Relaxed surfaces of GaSc2Pd3 (P-3m1)

Miller indices refer to the conventional cell with roughly a = 4.5 Å, c = 5.6 Å. A slab's termination, or an adsorbate's site, needn't be the most stable one. Unless it was free, the lattice is the bulk crystal's, which may come from another functional.

A (0001) slab (6 Ga, 18 Pd and 12 Sc atoms), relaxed in r2SCAN:
36
Lattice="4.5648 0 0 0 7.9064 0 0 0 31.4527" pbc="T T F"
Ga 0 0.243 7.879
Pd 0 5.6 8.526
Pd 2.282 1.397 8.659
Sc 0 2.908 9.041
Sc 2.282 6.756 9.1
Pd 2.282 4.167 10.209
Pd 0 0.382 10.484
Sc 0 5.567 11.168
Sc 2.282 1.607 11.341
Pd 0 3.042 11.882
Pd 2.282 6.863 11.961
Ga 2.282 4.152 12.948
Ga 0 0.082 13.086
Pd 0 5.291 13.969
Pd 2.282 1.259 14.091
Sc 0 2.654 14.59
Sc 2.282 6.592 14.703
Pd 2.282 3.927 15.672
Pd 0 0.026 15.78
Sc 0 5.268 16.75
Sc 2.282 1.299 16.862
Pd 0 2.694 17.362
Pd 2.282 6.569 17.484
Ga 2.282 3.871 18.367
Ga 0 7.708 18.505
Pd 0 4.996 19.492
Pd 2.282 0.911 19.571
Sc 0 2.346 20.111
Sc 2.282 6.292 20.285
Pd 2.282 3.572 20.968
Pd 0 7.693 21.244
Sc 2.282 1.045 22.411
Sc 0 5.103 22.353
Pd 0 2.557 22.794
Pd 2.282 6.26 22.927
Ga 2.282 3.711 23.573

A (0001) slab (3 Ga, 9 Pd and 6 Sc atoms), relaxed in r2SCAN with the first 8 atoms held:
18
Lattice="4.5648 0 0 -2.2824 3.9532 0 0 0 30.4143" pbc="T T F"
Pd 0 2.635 11.929
Ga 0 0 12.968
Pd 2.282 1.318 14.006
Sc 0 2.635 14.666
Pd 0 0 15.726
Sc 2.282 1.318 16.787
Pd 0 2.635 17.447
Ga 0 0 18.485
Ga 0 0 7.746
Pd 2.282 1.318 8.502
Sc 0 2.635 9.036
Pd 0 0 10.32
Sc 2.282 1.318 11.24
Pd 2.282 1.318 19.529
Sc 0 2.635 20.198
Pd 0 0 21.226
Sc 2.282 1.318 22.304
Pd 0 2.635 22.774

A (11-20) slab (5 Ga, 15 Pd and 10 Sc atoms), relaxed in r2SCAN:
30
Lattice="5.5176 0 0 0 7.9064 0 0 0 24.0295" pbc="T T F"
Sc 3.841 2.61 7.354
Sc 1.677 5.297 7.354
Ga 0 0 7.563
Pd 2.759 0 7.631
Pd 1.053 2.533 7.594
Pd 4.465 5.373 7.594
Ga 0 3.953 9.632
Pd 2.759 3.953 9.634
Pd 4.434 1.451 9.719
Pd 1.084 6.455 9.719
Sc 1.67 1.278 9.762
Sc 3.847 6.628 9.762
Ga 0 0 12.015
Pd 2.759 0 12.015
Pd 0.993 2.631 12.015
Sc 3.786 2.672 12.015
Sc 1.732 5.234 12.015
Pd 4.524 5.276 12.015
Sc 1.67 1.278 14.267
Pd 4.434 1.451 14.311
Pd 1.084 6.455 14.311
Sc 3.847 6.628 14.267
Ga 0 3.953 14.398
Pd 2.759 3.953 14.396
Pd 2.759 0 16.399
Pd 1.053 2.533 16.436
Pd 4.465 5.373 16.436
Ga 0 0 16.467
Sc 3.841 2.61 16.676
Sc 1.677 5.297 16.676

A (10-12) slab (5 Ga, 15 Pd and 10 Sc atoms), relaxed in r2SCAN:
30
Lattice="4.5648 0 0 0 9.6413 0 0 0 24.1807" pbc="T T F"
Sc 2.282 9.563 7.397
Sc 2.282 3.402 7.483
Pd 0 1.688 7.683
Pd 0 4.973 7.659
Ga 2.282 6.5 7.717
Pd 0 7.983 7.749
Pd 2.282 1.678 9.528
Ga 0 3.265 9.766
Sc 0 6.369 9.809
Sc 0 0.141 9.851
Pd 2.282 4.807 9.904
Pd 2.282 8.094 9.883
Sc 2.282 2.996 11.918
Pd 0 8.018 11.935
Pd 0 4.736 12.09
Ga 2.282 9.557 12.09
Pd 0 1.455 12.246
Sc 2.282 6.477 12.263
Pd 2.282 1.379 14.297
Pd 2.282 4.665 14.277
Sc 0 9.332 14.33
Sc 0 3.104 14.371
Ga 0 6.208 14.415
Pd 2.282 7.795 14.653
Pd 0 1.49 16.431
Ga 2.282 2.973 16.464
Pd 0 4.5 16.521
Pd 0 7.785 16.498
Sc 2.282 6.071 16.698
Sc 2.282 9.551 16.783

A (10-13) slab (14 Ga, 42 Pd and 28 Sc atoms), relaxed in r2SCAN:
84
Lattice="9.1295 0 0 2.2824 13.0803 0 0 0 26.5729" pbc="T T F"
Ga 9.117 0.581 7.78
Sc 9.091 3.527 7.825
Sc 4.585 3.414 7.911
Pd 6.936 2.037 7.991
Pd 2.166 2.027 8.072
Pd 2.299 8.962 8.347
Pd 2.302 4.921 8.527
Pd 6.807 5.113 8.494
Sc 4.189 6.875 8.588
Sc 9.567 6.928 8.575
Pd 6.871 7.997 8.921
Ga 4.698 9.656 9.126
Ga 9.023 9.7 9.138
Pd 2.239 11.535 9.309
Sc 4.643 12.819 9.413
Sc 9.004 12.844 9.381
Pd 6.842 11.026 9.523
Pd 4.538 1.546 10.001
Pd 9.139 1.482 10.199
Pd 9.115 4.769 10.199
Pd 4.568 4.693 10.264
Sc 6.864 3.117 10.384
Sc 2.245 3.075 10.51
Ga 6.842 6.089 10.861
Sc 2.287 9.025 10.91
Ga 2.287 5.992 10.96
Pd 4.585 7.485 11.233
Pd 9.109 7.502 11.219
Sc 6.844 9.069 11.239
Pd 4.549 10.742 11.503
Pd 9.138 10.759 11.519
Sc 2.255 12.421 11.86
Sc 6.858 12.444 11.86
Pd 6.818 0.873 12
Pd 2.295 0.821 12.056
Ga 4.545 2.328 12.575
Ga 9.148 2.318 12.667
Sc 4.561 5.341 12.923
Sc 9.13 5.338 12.901
Pd 6.843 3.756 12.996
Pd 2.283 3.881 13.142
Pd 2.282 7.075 13.286
Pd 6.847 7.075 13.286
Pd 2.282 10.269 13.431
Sc 9.133 8.809 13.649
Pd 6.852 10.395 13.577
Sc 4.564 8.813 13.672
Ga 4.546 11.833 13.906
Ga 9.15 11.823 13.998
Pd 9.117 0.25 14.517
Pd 4.594 0.197 14.573
Sc 2.31 1.73 14.713
Sc 6.837 1.707 14.713
Pd 4.557 3.392 15.054
Pd 9.146 3.409 15.07
Sc 6.85 5.082 15.334
Pd 9.109 6.666 15.339
Pd 4.586 6.649 15.353
Ga 2.278 8.158 15.613
Sc 2.277 5.125 15.663
Ga 6.853 8.062 15.712
Sc 2.32 11.076 16.063
Sc 6.83 11.034 16.189
Pd 9.126 9.458 16.309
Pd 4.579 9.382 16.374
Pd 4.555 12.669 16.374
Pd 9.156 12.605 16.572
Pd 6.852 3.125 17.049
Sc 4.69 1.307 17.192
Sc 9.052 1.332 17.159
Pd 2.326 2.616 17.264
Ga 4.671 4.451 17.435
Ga 8.996 4.495 17.447
Pd 6.824 6.154 17.652
Sc 4.127 7.223 17.998
Sc 9.505 7.276 17.985
Pd 2.262 9.23 18.045
Pd 6.887 9.038 18.079
Pd 2.266 5.189 18.226
Pd 2.399 12.124 18.501
Pd 6.758 12.114 18.582
Sc 4.604 10.623 18.748
Sc 9.109 10.736 18.662
Ga 2.295 0.49 18.793
